Relaxed structures from a DFT study of interstitial H near the interface of Si4O5N2 on Si(001)

They can include metastable forms and reference structures, such as a clean host or a free molecule. Learned potentials proposed many of the starting structures, and made any amorphous part.

A periodic cell (H7N22O54Si154, net moment 1 μB), relaxed in r2SCAN:
237
Lattice="11.5491 0 0 0 11.5491 0 -0.5436 -0.5228 28.8671" pbc="T T T"
O 10.907 7.303 0.154
O 0.526 11.253 0.178
O 3.373 11.316 0.336
Si 10.447 11.368 0.413
Si 9.259 3.835 0.539
Si 2.189 3.553 0.643
O 5.162 6.032 0.593
Si 5.012 11.262 0.639
Si 4.583 7.543 0.657
Si 5.201 3.285 0.821
H 8.302 0.843 0.958
Si 9.466 7.446 1.002
Si 2.281 7.582 1.014
Si 1.909 11.321 1.098
Si 9.362 1.713 1.683
O 5.562 8.075 1.848
Si 5.475 5.238 2.037
Si 1.79 5.518 2.016
Si 9.585 9.588 1.952
Si 5.478 1.479 2.162
Si 1.791 1.805 2.202
Si 9.371 5.501 2.22
Si 5.568 9.666 2.293
Si 1.846 9.414 2.386
Si 7.526 1.811 3.36
Si 11.292 1.799 3.372
Si 11.395 5.543 3.417
Si 7.388 5.625 3.423
Si 7.644 9.684 3.388
Si 3.644 5.561 3.502
Si 11.357 9.441 3.51
Si 3.652 1.728 3.618
Si 3.713 9.569 3.744
Si 7.505 7.633 4.703
Si 7.571 -0.04 4.83
Si 7.46 3.709 4.801
Si 11.337 3.669 4.826
Si 11.354 7.483 4.807
Si 11.348 11.43 4.785
Si 3.669 3.687 4.912
Si 3.7 7.513 4.874
Si 3.63 11.455 5.048
Si 9.408 7.539 6.138
Si 5.643 -0.112 6.228
Si 9.465 -0.101 6.201
Si 1.71 3.674 6.22
Si 5.598 3.696 6.245
Si 9.403 3.713 6.178
Si 1.731 7.533 6.183
Si 5.639 7.566 6.185
Si 1.656 11.435 6.253
Si 9.416 5.641 7.549
Si 1.696 9.475 7.534
Si 9.435 9.483 7.515
Si 1.709 1.783 7.61
Si 5.611 1.776 7.602
Si 9.445 1.8 7.577
Si 1.725 5.625 7.57
Si 5.625 5.647 7.569
Si 5.603 9.49 7.555
Si 3.663 1.76 8.924
Si 7.525 1.767 8.948
Si 3.674 5.643 8.921
Si 11.346 5.642 8.934
Si 3.634 9.501 8.873
Si 7.526 9.496 8.912
Si 11.348 9.492 8.907
Si 11.355 1.787 8.963
Si 7.522 5.636 8.951
Si -0.184 -0.154 10.316
Si 3.646 -0.161 10.286
Si 7.513 -0.153 10.323
Si -0.183 3.704 10.299
Si 3.673 3.686 10.264
Si 7.513 3.69 10.28
Si -0.183 7.597 10.28
Si 3.64 7.605 10.26
Si 7.52 7.589 10.283
Si 1.762 3.668 11.642
Si 5.587 3.693 11.632
Si 9.428 3.653 11.622
Si 9.451 7.615 11.633
Si 5.569 7.666 11.61
Si 1.753 -0.163 11.692
Si 5.553 -0.153 11.664
Si 9.446 -0.147 11.686
Si 1.735 7.572 11.665
Si 9.471 5.622 12.847
Si 5.527 5.704 12.852
Si 5.553 1.766 13.02
Si 1.746 5.596 12.969
Si 1.737 1.764 13.064
Si 9.434 1.768 13.06
Si 1.794 9.473 13.088
Si 5.604 9.53 13.113
Si 9.438 9.502 13.079
Si 7.506 5.783 14.047
Si -0.224 5.446 14.255
Si 3.685 5.682 14.315
Si -0.193 1.717 14.446
Si 7.471 1.732 14.386
Si 3.665 1.82 14.442
Si -0.163 9.428 14.404
Si 3.704 9.468 14.534
Si 7.545 9.632 14.518
Si 7.319 3.867 15.291
Si -0.134 7.372 15.533
Si 7.52 7.557 15.596
Si -0.192 -0.23 15.815
Si 3.728 -0.093 15.824
Si -0.272 3.621 15.842
Si 3.603 3.816 15.753
Si 3.725 7.482 15.88
Si 7.613 -0.008 16.062
Si 9.059 3.866 16.753
Si 5.615 4.452 16.806
Si 9.478 7.093 16.78
Si 1.675 6.888 16.936
Si 1.74 0.179 17.033
H 1.721 1.677 17.047
Si 5.771 6.806 16.954
Si 1.695 4.379 17.072
Si 5.574 -0.037 17.32
N 9.277 5.436 17.415
Si 9.674 -0.035 17.481
O 8.296 2.766 17.786
O 1.36 7.854 18.236
O 5.356 10.114 18.218
N 5.645 1.348 18.439
O 6.034 3.959 18.354
N 9.767 7.64 18.421
O 10.238 1.123 18.533
O 6.273 6.98 18.513
O 9.465 10.24 18.468
Si 6.895 2.605 18.614
O 1.978 3.714 18.556
Si 9.694 6.011 18.951
Si 1.839 -0.051 19.37
Si 9.379 8.941 19.429
O 11.127 5.444 19.458
N 3.555 -0.101 19.625
O 3.406 8.669 19.571
Si 4.421 9.941 19.561
Si 1.797 8.378 19.696
Si 4.536 1.322 19.803
Si 7.128 7.064 19.891
Si 10.862 1.329 20.037
N 1.041 1.491 19.957
Si 1.919 3.041 20.035
N 7.791 8.666 20.019
O 7.398 2.325 20.118
N 8.477 5.925 20.126
N 1.177 9.995 20.065
N 3.481 2.529 20.579
O 1.347 7.103 20.684
O 7.553 -0.299 20.808
Si 0.437 5.701 20.818
O 10.362 9.034 20.772
O 5.406 9.706 20.822
O 10.596 0.003 20.916
O 10.138 2.514 20.884
H 6.136 6.834 20.941
O 1.319 4.296 20.977
Si 7.011 9.747 21.075
Si 7.046 1.187 21.243
Si -0.112 10.203 21.19
N 5.365 1.16 21.355
Si 9.004 5.648 21.733
N 10.74 5.863 22.028
H 2.893 0.533 22.098
Si 3.877 1.618 22.084
O 8.612 4.159 22.228
Si 9.252 2.68 22.257
O 8.003 1.652 22.46
O 8.093 6.701 22.561
O 7.318 9.28 22.61
O 0.531 10.387 22.68
Si 7.228 7.826 23.324
O 5.639 7.444 23.372
O 10.194 2.461 23.543
O 3.951 2.055 23.655
Si 10.958 6.158 23.715
H 1.238 4.705 23.75
O 10.817 7.746 24.052
Si 1.012 10.904 24.169
H 7.062 4.389 24.332
N 0.858 5.459 24.308
O 3.227 8.113 24.343
O 2.525 -0.066 24.373
O 9.642 5.544 24.461
O 0.074 0.581 24.635
Si 4.706 7.531 24.692
Si 3.588 1.044 24.921
Si 10.493 1.689 24.927
N 7.835 7.757 24.925
N 0.88 9.498 25.131
N 7.097 4.963 25.163
Si 8.377 6.091 25.319
Si 10.907 8.761 25.319
O 4.923 0.276 25.423
O 4.588 6.045 25.371
O 9.789 9.923 25.355
O 9.207 0.934 25.561
Si 2.198 8.518 25.552
N 5.381 8.634 25.829
O 10.979 2.809 25.972
Si 1.342 5.559 25.964
Si 7.063 8.841 26.041
N 7.289 10.563 26.023
O 3.029 1.954 26.138
Si 5.72 5.16 26.162
O 1.8 7.089 26.212
Si 8.923 11.02 26.193
O 2.468 4.478 26.395
Si 5.952 -0.065 26.65
O 10.855 7.929 26.702
O 2.962 9.391 26.667
N 5.082 3.688 26.786
N 8.859 6.154 26.945
Si 3.393 3.294 27.014
N -0.005 5.27 27.007
Si 4.46 9.123 27.182
O 6.504 1.326 27.276
Si -0.404 3.629 27.347
O 6.28 6.056 27.407
Si 10.448 6.524 27.417
O 7.461 8.391 27.557
O 9.33 10.988 27.768
Si 6.075 2.772 27.908
Si 7.618 6.801 27.948
N 5.129 10.555 27.882
O 0.733 2.845 28.174
O 4.384 7.914 28.237
O 9.896 3.587 28.34
O 7.42 3.508 28.42
H 1.211 7.319 28.531
N 3.19 2.989 28.731

A periodic cell (H7N22O54Si154, charge +1), relaxed in r2SCAN:
237
Lattice="11.5491 0 0 0 11.5491 0 -0.5436 -0.5228 28.8671" pbc="T T T"
O 10.913 7.29 0.151
O 3.241 11.21 0.252
O 0.379 11.327 0.287
Si 10.289 11.394 0.493
Si 2.176 3.587 0.643
Si 9.299 3.863 0.558
O 5.18 6.026 0.605
Si 4.586 7.533 0.642
Si 4.878 11.177 0.555
Si 5.144 3.354 0.782
Si 9.466 7.448 0.982
Si 2.281 7.586 1.005
Si 1.822 11.306 1.102
Si 9.661 1.81 1.798
O 5.571 8.082 1.824
Si 5.127 1.458 1.998
Si 1.787 5.535 2.026
Si 9.551 9.572 1.959
Si 5.477 5.252 2.063
Si 1.87 1.81 2.199
Si 9.388 5.526 2.223
Si 5.526 9.667 2.28
H 6.682 1.501 2.38
Si 1.804 9.404 2.387
Si 11.416 1.856 3.437
Si 7.407 5.628 3.418
Si 11.405 5.567 3.433
Si 7.617 9.662 3.38
Si 7.916 1.769 3.47
Si 3.643 5.575 3.509
Si 11.33 9.447 3.523
Si 3.638 1.724 3.727
Si 3.682 9.561 3.733
Si 7.498 7.626 4.718
Si 7.522 3.722 4.795
Si 11.353 7.498 4.828
Si 11.383 11.436 4.795
Si 3.703 3.721 4.942
Si 11.405 3.715 4.868
Si 3.697 7.518 4.885
Si 7.606 11.448 4.866
Si 3.646 11.412 5.087
Si 9.513 -0.114 6.226
Si 5.646 3.676 6.245
Si 9.457 3.71 6.2
Si 1.735 7.538 6.2
Si 9.409 7.537 6.151
Si 5.64 7.562 6.194
Si 1.754 3.696 6.266
Si 1.671 11.426 6.285
Si 5.663 11.433 6.251
Si 9.456 9.47 7.538
Si 1.73 1.784 7.628
Si 5.631 1.772 7.619
Si 9.463 1.794 7.593
Si 1.75 5.641 7.601
Si 5.654 5.638 7.571
Si 9.43 5.644 7.568
Si 1.711 9.468 7.561
Si 5.626 9.48 7.571
Si 3.682 1.758 8.94
Si 3.704 5.64 8.934
Si 3.655 9.499 8.888
Si 7.545 9.492 8.929
Si 11.365 9.484 8.931
Si 7.544 1.763 8.963
Si 11.374 1.783 8.979
Si 7.539 5.634 8.967
Si 11.364 5.641 8.951
Si -0.17 -0.158 10.331
Si 3.664 -0.165 10.299
Si 7.529 -0.157 10.337
Si -0.17 3.701 10.311
Si 3.689 3.684 10.276
Si 7.526 3.686 10.293
Si -0.168 7.591 10.3
Si 3.669 7.602 10.272
Si 7.538 7.586 10.298
Si 9.441 3.649 11.632
Si 5.601 3.689 11.644
Si 9.466 7.611 11.649
Si 5.589 7.666 11.626
Si 1.769 -0.166 11.702
Si 5.568 -0.156 11.676
Si 9.46 -0.15 11.698
Si 1.776 3.663 11.65
Si 1.756 7.564 11.673
Si 9.482 5.617 12.856
Si 5.539 5.699 12.86
Si 5.565 1.762 13.029
Si 1.759 5.591 12.976
Si 1.75 1.76 13.072
Si 9.446 1.766 13.069
Si 1.809 9.468 13.094
Si 5.619 9.529 13.125
Si 9.451 9.5 13.09
Si 7.517 5.779 14.054
Si -0.212 5.439 14.259
Si 3.696 5.677 14.321
Si 7.481 1.728 14.392
Si 3.676 1.816 14.449
Si -0.148 9.424 14.409
Si -0.181 1.712 14.452
Si 3.716 9.465 14.541
Si 7.558 9.632 14.527
Si 7.325 3.861 15.295
Si -0.125 7.367 15.533
Si 7.526 7.554 15.598
Si -0.183 -0.234 15.819
Si 3.737 -0.096 15.829
Si -0.264 3.615 15.846
Si 3.611 3.811 15.758
Si 3.731 7.478 15.883
Si 7.621 -0.01 16.068
Si 9.065 3.859 16.755
Si 5.622 4.448 16.811
Si 9.485 7.088 16.777
Si 1.681 6.883 16.936
Si 1.748 0.179 17.034
H 1.731 1.678 17.042
Si 5.775 6.802 16.953
Si 1.701 4.375 17.074
Si 5.581 -0.039 17.324
N 9.285 5.432 17.408
Si 9.68 -0.038 17.484
O 8.303 2.763 17.788
O 1.362 7.849 18.232
O 5.362 10.111 18.218
N 5.651 1.347 18.44
O 6.042 3.958 18.356
N 9.77 7.635 18.416
O 10.243 1.121 18.533
O 6.271 6.979 18.511
O 9.467 10.236 18.465
Si 6.902 2.603 18.619
O 1.981 3.711 18.556
Si 9.698 6.006 18.944
Si 1.843 -0.053 19.369
Si 9.38 8.935 19.424
O 11.13 5.438 19.451
N 3.559 -0.104 19.623
O 3.41 8.666 19.566
Si 4.424 9.937 19.559
Si 1.801 8.375 19.691
Si 4.538 1.32 19.802
Si 7.129 7.057 19.886
Si 10.865 1.324 20.039
N 1.043 1.487 19.958
Si 1.92 3.038 20.035
N 7.793 8.66 20.016
O 7.404 2.32 20.122
N 8.476 5.915 20.115
N 1.179 9.991 20.056
N 3.482 2.526 20.577
O 1.349 7.101 20.68
O 7.553 -0.304 20.806
Si 0.44 5.699 20.81
O 10.364 9.023 20.765
O 5.406 9.7 20.822
O 10.595 -0.005 20.911
O 10.144 2.504 20.894
H 6.14 6.826 20.938
O 1.319 4.294 20.977
Si 7.011 9.742 21.069
Si 7.045 1.181 21.243
Si -0.112 10.194 21.177
N 5.365 1.158 21.357
Si 9.005 5.636 21.718
N 10.737 5.869 22.016
H 2.894 0.528 22.095
Si 3.874 1.617 22.078
O 8.615 4.152 22.226
Si 9.248 2.669 22.26
O 7.998 1.643 22.465
O 8.101 6.687 22.556
O 7.316 9.271 22.606
O 0.531 10.372 22.667
O 5.643 7.413 23.346
Si 7.23 7.812 23.304
O 10.174 2.449 23.559
O 3.936 2.057 23.651
H 1.246 4.741 23.705
Si 10.946 6.168 23.698
O 10.778 7.751 24.061
Si 1 10.889 24.152
H 7.075 4.384 24.319
N 0.848 5.47 24.283
O 3.22 8.075 24.308
O 2.508 -0.07 24.367
O 9.648 5.53 24.457
O 0.045 0.548 24.629
Si 4.702 7.5 24.656
Si 3.572 1.038 24.905
Si 10.483 1.669 24.932
N 7.834 7.746 24.911
N 0.871 9.479 25.112
N 7.111 4.946 25.158
Si 8.383 6.085 25.304
Si 10.897 8.757 25.333
O 4.911 0.271 25.405
O 4.597 6.021 25.358
O 9.783 9.919 25.445
Si 2.187 8.49 25.511
O 9.203 0.932 25.608
N 5.377 8.607 25.791
Si 1.334 5.55 25.932
O 11.01 2.782 25.97
Si 7.056 8.829 26.016
N 7.264 10.553 26.017
O 3.029 1.937 26.141
Si 5.733 5.144 26.146
O 1.803 7.071 26.2
Si 8.89 11.024 26.239
O 2.463 4.462 26.335
Si 5.918 -0.088 26.635
O 2.956 9.362 26.622
O 10.879 7.916 26.713
N 5.093 3.671 26.776
N 8.864 6.159 26.934
Si 3.391 3.3 26.971
N 0.003 5.256 26.997
Si 4.447 9.077 27.131
O 6.464 1.283 27.316
Si -0.412 3.621 27.331
O 6.288 6.024 27.409
Si 10.456 6.512 27.41
O 7.437 8.382 27.542
O 9.195 11.027 27.843
Si 6.061 2.747 27.911
Si 7.618 6.797 27.929
N 5.077 10.519 27.851
O 0.666 2.825 28.229
O 4.374 7.884 28.207
O 9.847 3.617 28.278
O 7.4 3.421 28.516
H 1.218 7.311 28.517
N 3.153 3.065 28.693

A periodic cell (H7N22O54Si154, charge +1), relaxed in r2SCAN:
237
Lattice="11.5491 0 0 0 11.5491 0 -0.5436 -0.5228 28.8671" pbc="T T T"
O 10.921 7.27 0.163
O 3.3 11.32 0.312
O 0.393 11.354 0.285
Si 9.266 3.788 0.5
Si 10.301 11.427 0.478
Si 2.213 3.512 0.615
O 5.098 6.012 0.592
Si 4.562 7.538 0.642
Si 4.944 11.239 0.601
Si 5.218 3.271 0.796
Si 9.49 7.499 0.982
Si 2.265 7.619 0.994
Si 1.844 11.351 1.102
Si 9.556 1.788 1.811
O 5.554 8.062 1.826
Si 1.814 5.525 1.943
Si 5.398 5.217 2.031
Si 9.551 9.609 1.965
Si 5.49 1.447 2.113
Si 9.051 5.538 2.057
Si 1.846 1.821 2.222
Si 5.528 9.656 2.269
Si 1.816 9.434 2.376
H 10.205 5.08 3.036
Si 7.577 1.717 3.254
Si 11.365 1.874 3.4
Si 7.603 9.661 3.382
Si 3.606 5.561 3.523
Si 7.252 5.623 3.467
Si 11.341 9.485 3.508
Si 3.707 1.721 3.617
Si 0.124 5.579 3.581
Si 3.69 9.571 3.731
Si 7.499 3.64 4.731
Si 7.476 7.636 4.719
Si 7.579 -0.062 4.818
Si 11.363 -0.08 4.789
Si 11.347 7.556 4.845
Si 3.705 3.675 4.916
Si 11.426 3.665 4.917
Si 3.688 7.525 4.875
Si 3.643 11.45 5.047
Si 9.385 7.529 6.149
Si 9.473 -0.099 6.192
Si 5.65 3.674 6.222
Si 9.419 3.714 6.166
Si 1.743 7.542 6.209
Si 5.624 7.565 6.2
Si 5.655 11.43 6.223
Si 1.672 -0.109 6.255
Si 1.788 3.664 6.285
Si 1.706 9.487 7.549
Si 9.44 9.486 7.513
Si 1.733 1.762 7.644
Si 5.626 1.767 7.599
Si 9.454 1.798 7.573
Si 1.747 5.63 7.594
Si 5.646 5.629 7.558
Si 9.417 5.631 7.555
Si 5.609 9.492 7.562
Si 3.689 1.75 8.941
Si 7.536 1.765 8.948
Si 3.7 5.637 8.929
Si 11.354 5.633 8.937
Si 3.646 9.502 8.884
Si 7.533 9.493 8.915
Si 11.351 9.488 8.911
Si 11.36 1.78 8.969
Si 7.528 5.633 8.958
Si -0.181 -0.16 10.321
Si 3.661 -0.168 10.301
Si 7.523 -0.156 10.325
Si -0.178 3.697 10.304
Si 3.684 3.679 10.272
Si 7.518 3.684 10.284
Si -0.176 7.59 10.28
Si 3.66 7.601 10.264
Si 7.53 7.587 10.287
Si 9.433 3.647 11.626
Si 1.769 3.66 11.644
Si 5.596 3.688 11.64
Si 9.46 7.609 11.636
Si 5.582 7.664 11.618
Si 1.76 -0.168 11.695
Si 5.567 -0.16 11.673
Si 9.452 -0.154 11.692
Si 1.746 7.562 11.662
Si 9.477 5.617 12.849
Si 5.534 5.699 12.856
Si 5.56 1.76 13.026
Si 1.752 5.589 12.969
Si 1.743 1.757 13.068
Si 9.44 1.762 13.064
Si 1.801 9.464 13.086
Si 5.615 9.525 13.121
Si 9.445 9.495 13.082
Si 7.512 5.777 14.05
Si -0.217 5.438 14.255
Si 3.689 5.675 14.317
Si -0.187 1.708 14.448
Si 7.477 1.725 14.389
Si 3.67 1.812 14.446
Si -0.155 9.42 14.404
Si 3.71 9.46 14.534
Si 7.554 9.625 14.524
Si 7.323 3.86 15.291
Si -0.129 7.364 15.532
Si 7.523 7.549 15.598
Si -0.188 -0.239 15.815
Si 3.731 -0.102 15.826
Si -0.268 3.613 15.841
Si 3.607 3.808 15.754
Si 3.727 7.474 15.881
Si 7.618 -0.015 16.064
Si 9.062 3.856 16.752
Si 5.619 4.443 16.808
Si 9.481 7.083 16.778
Si 1.677 6.881 16.937
Si 1.742 0.169 17.035
H 1.725 1.668 17.045
Si 5.772 6.797 16.954
Si 1.697 4.372 17.072
Si 5.577 -0.047 17.32
N 9.283 5.426 17.411
Si 9.676 -0.043 17.481
O 8.3 2.756 17.782
O 1.357 7.845 18.237
O 5.36 10.104 18.217
N 5.648 1.339 18.434
O 6.04 3.95 18.353
N 9.767 7.63 18.417
O 10.24 1.117 18.529
O 6.27 6.969 18.512
O 9.461 10.231 18.465
Si 6.9 2.594 18.613
O 1.976 3.706 18.554
Si 9.696 6.001 18.947
Si 1.839 -0.061 19.372
Si 9.375 8.931 19.424
O 11.128 5.435 19.456
N 3.556 -0.11 19.619
O 3.406 8.661 19.567
Si 4.422 9.931 19.559
Si 1.798 8.37 19.696
Si 4.537 1.314 19.795
Si 7.128 7.051 19.889
Si 10.862 1.32 20.035
N 1.04 1.481 19.957
Si 1.918 3.032 20.034
N 7.789 8.653 20.018
O 7.405 2.308 20.115
N 8.477 5.912 20.121
N 1.178 9.986 20.069
N 3.48 2.519 20.573
O 1.348 7.095 20.685
O 7.553 -0.315 20.813
Si 0.44 5.692 20.815
O 10.358 9.02 20.767
O 5.403 9.694 20.822
O 10.59 -0.008 20.907
O 10.143 2.502 20.891
H 6.139 6.819 20.942
O 1.32 4.288 20.978
Si 7.008 9.732 21.074
Si 7.045 1.173 21.24
Si -0.121 10.191 21.183
N 5.365 1.151 21.349
Si 9.006 5.63 21.724
N 10.74 5.857 22.026
H 2.894 0.517 22.088
Si 3.874 1.606 22.072
O 8.616 4.145 22.23
Si 9.249 2.663 22.258
O 7.998 1.639 22.461
O 8.099 6.676 22.566
O 7.312 9.257 22.61
O 0.502 10.373 22.682
Si 7.226 7.8 23.313
O 5.638 7.408 23.361
O 3.939 2.041 23.646
O 10.179 2.441 23.556
H 1.272 4.735 23.712
Si 10.953 6.147 23.711
O 10.79 7.73 24.074
Si 0.984 10.887 24.165
H 7.068 4.375 24.326
N 0.855 5.446 24.299
O 3.216 8.08 24.325
O 2.495 -0.079 24.357
O 9.652 5.516 24.471
O 0.044 0.553 24.661
Si 4.697 7.5 24.672
Si 3.567 1.02 24.896
Si 10.461 1.663 24.937
N 7.83 7.73 24.922
N 0.865 9.476 25.126
N 7.106 4.939 25.164
Si 8.383 6.07 25.311
Si 10.896 8.744 25.34
O 4.893 0.233 25.395
O 4.592 6.02 25.371
O 9.778 9.903 25.433
Si 2.185 8.493 25.53
O 9.174 0.912 25.576
N 5.368 8.604 25.81
Si 1.348 5.54 25.947
O 10.927 2.782 25.999
Si 7.049 8.813 26.024
N 7.26 10.531 26.012
O 3.022 1.926 26.125
Si 5.726 5.135 26.152
O 1.802 7.067 26.209
Si 8.883 11.008 26.224
O 2.472 4.456 26.381
Si 5.91 -0.114 26.623
O 2.946 9.364 26.649
O 10.868 7.908 26.725
N 5.087 3.655 26.759
N 8.864 6.136 26.948
Si 3.397 3.268 26.983
N 0.009 5.249 27.005
Si 4.441 9.083 27.155
O 6.455 1.264 27.273
Si -0.391 3.614 27.35
O 6.285 6.001 27.428
Si 10.457 6.498 27.415
O 7.436 8.365 27.55
O 9.21 11.024 27.824
Si 6.077 2.73 27.865
Si 7.615 6.782 27.933
N 5.089 10.517 27.866
O 0.747 2.805 28.157
O 4.374 7.869 28.204
O 7.485 3.384 28.315
O 9.962 3.637 28.419
H 1.201 7.33 28.506
N 3.208 2.962 28.706

A periodic cell (H7N22O54Si154, charge +1), relaxed in r2SCAN:
237
Lattice="11.5491 0 0 0 11.5491 0 -0.5436 -0.5228 28.8671" pbc="T T T"
O 10.915 7.282 0.152
O 0.421 11.313 0.256
O 3.298 11.293 0.286
Si 10.331 11.368 0.443
Si 2.211 3.555 0.636
Si 9.3 3.838 0.559
O 5.167 6.017 0.599
Si 4.582 7.528 0.641
Si 4.936 11.223 0.577
Si 5.223 3.292 0.804
Si 9.468 7.429 0.981
Si 2.279 7.584 0.996
Si 1.854 11.329 1.095
Si 9.619 1.745 1.738
O 5.554 8.069 1.837
Si 9.569 9.562 1.94
Si 5.46 5.236 2.049
Si 1.792 5.525 2.004
Si 5.439 1.426 2.074
Si 1.843 1.816 2.206
Si 9.377 5.507 2.232
Si 5.53 9.663 2.269
Si 1.827 9.414 2.369
Si 7.603 1.412 3.042
Si 11.36 1.846 3.402
Si 11.408 5.57 3.418
Si 7.385 5.709 3.404
Si 7.625 9.676 3.361
Si 3.636 5.576 3.503
Si 11.346 9.454 3.504
Si 3.696 1.719 3.626
H 7.527 2.881 3.747
Si 3.693 9.57 3.733
Si 7.503 7.674 4.727
Si 11.387 3.709 4.838
Si 11.36 7.506 4.81
Si 11.374 11.444 4.777
Si 7.588 -0.082 4.852
Si 3.686 3.695 4.898
Si 3.695 7.524 4.875
Si 7.492 3.982 4.986
Si 3.636 11.448 5.048
Si 9.421 7.563 6.144
Si 5.642 -0.104 6.227
Si 9.5 -0.087 6.198
Si 1.742 3.687 6.237
Si 9.48 3.734 6.227
Si 1.735 7.546 6.191
Si 5.632 7.587 6.192
Si 1.668 -0.107 6.258
Si 5.572 3.705 6.284
Si 1.709 9.485 7.542
Si 9.45 9.503 7.525
Si 1.724 1.789 7.616
Si 5.627 1.772 7.618
Si 9.456 1.8 7.594
Si 1.745 5.64 7.578
Si 5.639 5.679 7.591
Si 9.432 5.68 7.578
Si 5.616 9.505 7.567
Si 3.673 1.766 8.935
Si 3.682 5.658 8.939
Si 3.645 9.515 8.882
Si 7.54 9.508 8.919
Si 11.363 9.505 8.917
Si 7.538 1.775 8.964
Si 11.372 1.794 8.974
Si 7.536 5.649 8.97
Si 11.371 5.657 8.951
Si 3.658 -0.153 10.298
Si -0.171 -0.145 10.327
Si 7.526 -0.147 10.335
Si -0.172 3.713 10.307
Si 3.686 3.694 10.271
Si 7.524 3.699 10.293
Si -0.167 7.612 10.291
Si 3.658 7.621 10.271
Si 7.534 7.604 10.296
Si 1.774 3.675 11.648
Si 5.598 3.701 11.642
Si 9.441 3.66 11.631
Si 9.467 7.624 11.642
Si 5.584 7.678 11.622
Si 1.766 -0.154 11.702
Si 5.565 -0.145 11.674
Si 9.459 -0.14 11.695
Si 1.751 7.581 11.675
Si 9.484 5.63 12.853
Si 5.539 5.712 12.858
Si 5.565 1.773 13.028
Si 1.759 5.603 12.974
Si 1.75 1.772 13.072
Si 9.447 1.775 13.068
Si 1.808 9.481 13.097
Si 5.617 9.539 13.124
Si 9.452 9.51 13.088
Si 7.518 5.789 14.052
Si -0.21 5.45 14.258
Si 3.697 5.687 14.321
Si 7.483 1.737 14.391
Si 3.678 1.825 14.449
Si -0.149 9.434 14.41
Si -0.18 1.72 14.452
Si 3.717 9.473 14.542
Si 7.558 9.639 14.526
Si 7.33 3.871 15.293
Si -0.121 7.376 15.534
Si 7.53 7.562 15.599
Si -0.179 -0.226 15.82
Si 3.74 -0.088 15.83
Si -0.26 3.624 15.845
Si 3.615 3.821 15.757
Si 3.736 7.486 15.885
Si 7.626 -0.003 16.067
Si 9.07 3.867 16.754
Si 5.627 4.454 16.811
Si 9.49 7.095 16.78
Si 1.685 6.89 16.939
Si 1.751 0.182 17.038
H 1.732 1.681 17.047
Si 5.782 6.808 16.956
Si 1.706 4.382 17.076
Si 5.586 -0.034 17.323
N 9.292 5.438 17.409
Si 9.685 -0.032 17.485
O 8.309 2.768 17.783
O 1.366 7.857 18.235
O 5.369 10.114 18.215
N 5.658 1.35 18.439
O 6.049 3.96 18.355
N 9.779 7.64 18.418
O 10.25 1.127 18.533
O 6.285 6.979 18.512
O 9.472 10.24 18.466
Si 6.909 2.605 18.617
O 1.99 3.712 18.554
Si 9.71 6.011 18.946
Si 1.851 -0.051 19.374
Si 9.389 8.94 19.427
O 11.143 5.444 19.45
N 3.568 -0.102 19.622
O 3.417 8.669 19.564
Si 4.433 9.939 19.559
Si 1.809 8.379 19.695
Si 4.548 1.322 19.802
Si 7.142 7.058 19.89
Si 10.875 1.329 20.038
N 1.053 1.49 19.958
Si 1.931 3.04 20.035
N 7.802 8.661 20.019
O 7.415 2.318 20.119
N 8.491 5.918 20.119
N 1.19 9.995 20.067
N 3.492 2.527 20.577
O 1.36 7.102 20.682
O 7.563 -0.305 20.811
Si 0.453 5.7 20.812
O 10.372 9.029 20.768
O 5.415 9.701 20.82
O 10.603 0 20.91
O 10.155 2.511 20.892
H 6.151 6.824 20.94
O 1.334 4.296 20.976
Si 7.019 9.741 21.074
Si 7.057 1.182 21.243
Si -0.105 10.2 21.185
N 5.376 1.16 21.356
Si 9.02 5.636 21.724
N 10.754 5.857 22.021
H 2.907 0.528 22.095
Si 3.886 1.617 22.08
O 8.625 4.152 22.229
Si 9.262 2.671 22.261
O 8.013 1.645 22.463
O 8.112 6.687 22.558
O 7.322 9.266 22.609
O 0.529 10.384 22.679
Si 7.237 7.807 23.309
O 5.65 7.412 23.353
O 10.195 2.45 23.556
O 3.949 2.056 23.653
H 1.282 4.724 23.718
Si 10.97 6.144 23.707
O 10.816 7.729 24.061
Si 1.008 10.895 24.166
H 7.082 4.374 24.315
N 0.869 5.441 24.3
O 3.229 8.079 24.32
O 2.519 -0.071 24.37
O 9.661 5.52 24.459
O 0.066 0.562 24.653
Si 4.709 7.497 24.664
Si 3.584 1.038 24.909
Si 10.484 1.671 24.936
N 7.843 7.734 24.914
N 0.882 9.481 25.121
N 7.118 4.937 25.154
Si 8.393 6.072 25.303
Si 10.912 8.747 25.324
O 4.921 0.268 25.408
O 4.602 6.013 25.355
O 9.791 9.907 25.389
Si 2.199 8.494 25.525
O 9.197 0.917 25.573
N 5.383 8.6 25.803
O 10.963 2.784 25.995
Si 1.357 5.542 25.951
Si 7.063 8.816 26.021
N 7.274 10.538 26.004
O 3.036 1.939 26.141
Si 5.739 5.135 26.143
O 1.812 7.072 26.205
Si 8.903 11.004 26.198
O 2.487 4.467 26.393
Si 5.938 -0.093 26.631
O 2.965 9.364 26.642
O 10.873 7.917 26.712
N 5.107 3.66 26.776
N 8.872 6.14 26.935
Si 3.412 3.281 27
N 0.014 5.257 27.001
Si 4.46 9.082 27.147
O 6.495 1.279 27.299
Si -0.387 3.622 27.349
O 6.292 6.018 27.404
Si 10.461 6.509 27.409
O 7.452 8.37 27.544
O 9.243 10.984 27.793
Si 6.097 2.745 27.896
Si 7.624 6.783 27.927
N 5.106 10.521 27.856
O 0.747 2.829 28.178
O 4.388 7.881 28.214
O 7.46 3.431 28.439
O 9.936 3.622 28.38
H 1.211 7.316 28.512
N 3.211 2.991 28.727
